Relaxed crystal structures

Na3GaSe3 (P21/c), relaxed in r2SCAN+rVV10:
{"group": "P2_1/c", "cell": {"a": 7.422, "b": 7.156, "c": 14.937, "beta": 118.9}, "sites": [["Na", "4e", 0.0603, 0.0292, 0.2836], ["Na", "4e", 0.2762, -0.0019, 0.1071], ["Na", "4e", 0.3142, 0.4975, 0.0996], ["Ga", "4e", 0.3311, 0.6425, 0.4162], ["Se", "4e", 0.0425, 0.7421, 0.9252], ["Se", "4e", 0.3437, 0.7423, 0.2686], ["Se", "4e", 0.3496, 0.203, 0.9282]]}
